Relaxed structures: Pm-3n Nb3Pt(100) on Fm-3m TaN(100)

2 cells of Nb3Pt(100) on 5 of TaN(100), with [01-1] along [01-3]; the film is strained by −4.9% and −4.9% in the plane and +3.9% along its normal. The learned potential PET-MAD placed the film on the substrate, for up to three pairs of terminations. DFT then relaxed up to 6 Å on each side of the interface, with the rest of the substrate held and the rest of the film rigid, and the same atoms of each slab alone.

The strained slab of Pm-3n Nb3Pt(100) alone (30 Nb and 10 Pt atoms), relaxed in r2SCAN+rVV10:
40
Lattice="3.1032 6.2063 0 -6.2063 3.1032 0 0 0 25.6" pbc="T T F"
Pt -0.952 0.702 6.886
Nb -2.926 2.631 6.902
Nb -0.53 3.43 6.901
Nb 1.728 4.182 6.902
Pt -2.503 5.357 6.888
Nb -2.081 8.084 6.901
Nb -4.832 4.581 7.914
Nb -0.175 6.133 7.914
Pt -4.056 2.255 9.438
Pt 0.599 3.806 9.438
Nb -1.341 1.869 9.524
Nb -2.116 4.194 9.528
Nb 2.539 5.745 9.528
Nb -2.893 6.523 9.524
Nb -4.832 4.582 10.746
Nb -0.177 6.133 10.746
Pt -0.955 0.707 12.139
Nb -2.9 2.64 12.141
Nb -0.554 3.423 12.142
Nb 1.755 4.192 12.141
Pt -2.506 5.362 12.139
Nb -2.105 8.078 12.142
Nb -4.834 4.582 13.446
Nb -0.18 6.134 13.446
Pt -4.06 2.255 14.747
Pt 0.594 3.806 14.747
Nb -1.342 1.854 14.822
Nb -2.126 4.208 14.825
Nb 2.529 5.76 14.825
Nb -2.894 6.509 14.822
Nb -4.837 4.582 16.134
Nb -0.182 6.134 16.134
Nb -2.929 2.636 17.393
Nb -0.534 3.432 17.391
Nb 1.726 4.187 17.393
Nb -2.085 8.087 17.391
Pt -0.961 0.706 17.514
Pt -2.513 5.361 17.514
Nb -4.841 4.581 18.68
Nb -0.187 6.132 18.68

The interface (30 N, 30 Nb, 10 Pt and 30 Ta atoms), relaxed in r2SCAN+rVV10:
100
Lattice="3.1032 6.2063 0 -6.2063 3.1032 0 0 0 38.4" pbc="T T F"
N -3.381 3.003 6.654
N -0.277 3.003 6.654
N -3.381 6.106 6.654
N -0.277 6.106 6.654
N 2.826 6.106 6.654
Ta -1.831 1.448 7.016
Ta -4.934 4.551 7.016
Ta -1.831 4.551 7.016
Ta 1.272 4.551 7.016
Ta -1.831 7.654 7.016
Ta -3.341 3.025 8.941
Ta -0.238 3.025 8.941
Ta -3.341 6.128 8.941
Ta -0.238 6.128 8.941
Ta 2.865 6.128 8.941
N -1.789 1.476 9.192
N -4.892 4.58 9.192
N -1.789 4.58 9.192
N 1.314 4.58 9.192
N -1.789 7.683 9.192
N -3.404 3.011 11.196
N -0.301 3.011 11.196
N -3.404 6.114 11.196
N -0.301 6.114 11.196
N 2.802 6.114 11.196
Ta -1.844 1.462 11.407
Ta -4.947 4.565 11.407
Ta -1.844 4.565 11.407
Ta 1.259 4.565 11.407
Ta -1.844 7.668 11.407
Ta -3.398 3.048 13.397
Ta -0.176 3.135 13.403
Ta -0.223 5.999 13.425
Ta -3.176 6.127 13.416
Ta 3.057 6.152 13.385
N 1.508 4.607 13.549
N -1.754 1.456 13.578
N -4.826 4.718 13.664
N -1.681 7.623 13.734
N -1.809 4.492 13.755
N -0.1 2.936 15.628
N 2.769 6.086 15.614
N -0.191 6.251 15.628
N -3.222 3.029 15.724
Ta 1.192 4.568 15.662
N -3.317 6.096 15.66
Ta -1.683 1.566 15.781
Ta -4.87 4.37 15.815
Ta -1.658 4.551 15.928
Ta -1.786 7.752 15.927
N 1.384 4.601 17.768
Ta -0.265 6.055 17.836
N -1.753 1.432 17.869
Ta -0.259 3.15 17.869
N -4.841 4.667 17.878
Ta 3.004 6.068 17.869
Ta -3.218 6.21 17.853
Ta -3.35 3.018 18.167
N -1.79 4.568 18.23
N -1.739 7.67 18.276
Nb -1.931 0.98 19.92
Nb -4.689 5.106 19.927
Nb -1.435 4.933 20.367
Nb -2.099 7.321 20.427
Pt -3.31 3.031 21.133
Pt 1.339 4.589 21.373
Nb -0.603 2.726 21.587
Nb -6.017 3.352 21.55
Nb -3.953 5.367 22.584
Nb 0.458 6.911 22.59
Nb -4.449 2.655 23.866
Nb -2.161 3.419 23.883
Pt -1.75 6.141 23.876
Nb 0.197 4.224 23.966
Nb -3.702 8.053 23.956
Pt -0.196 1.481 24.066
Nb -4.064 5.364 25.265
Nb 0.565 6.911 25.267
Nb -0.584 2.638 26.599
Pt -3.304 3.034 26.603
Nb -6.024 3.432 26.601
Pt 1.351 4.585 26.603
Nb -1.369 4.983 26.601
Nb -2.135 7.292 26.599
Nb -4.081 5.361 27.955
Nb 0.574 6.912 27.955
Pt -0.202 1.484 29.213
Nb -4.459 2.648 29.232
Nb -2.144 3.42 29.235
Nb 0.195 4.2 29.232
Pt -1.754 6.138 29.213
Nb -3.695 8.075 29.235
Nb -4.079 5.362 30.708
Nb 0.576 6.914 30.708
Nb 0.169 0.36 31.819
Nb -0.583 2.61 31.817
Pt -3.31 3.033 31.797
Pt 1.344 4.584 31.797
Nb -1.383 5.015 31.819
Nb -2.135 7.264 31.817

The strained slab of Pm-3n Nb3Pt(100) alone (30 Nb and 10 Pt atoms), relaxed in r2SCAN+rVV10:
40
Lattice="3.1032 6.2063 0 -6.2063 3.1032 0 0 0 25.6" pbc="T T F"
Nb -4.089 5.323 6.882
Nb 0.565 6.875 6.882
Pt -3.312 2.997 7.942
Pt 1.342 4.548 7.942
Nb -0.585 2.569 8.209
Nb -6.043 3.428 8.208
Nb -1.388 4.98 8.208
Nb -2.136 7.224 8.209
Nb -4.087 5.326 9.407
Nb 0.568 6.877 9.407
Pt -0.209 1.448 10.818
Nb -4.455 2.618 10.763
Nb -2.171 3.379 10.777
Nb 0.199 4.17 10.763
Pt -1.76 6.103 10.818
Nb -3.722 8.034 10.777
Nb -4.09 5.325 12.112
Nb 0.565 6.877 12.112
Nb -0.593 2.602 13.461
Pt -3.314 2.998 13.465
Nb -6.033 3.396 13.463
Pt 1.341 4.549 13.465
Nb -1.379 4.947 13.463
Nb -2.145 7.256 13.461
Nb -4.091 5.325 14.817
Nb 0.564 6.877 14.817
Pt -0.212 1.448 16.075
Nb -4.469 2.612 16.094
Nb -2.154 3.384 16.097
Nb 0.186 4.164 16.094
Pt -1.763 6.102 16.075
Nb -3.705 8.039 16.097
Nb -4.089 5.326 17.57
Nb 0.566 6.878 17.57
Nb 0.159 0.324 18.681
Nb -0.593 2.574 18.679
Pt -3.32 2.997 18.659
Pt 1.335 4.548 18.659
Nb -1.393 4.979 18.681
Nb -2.144 7.228 18.679
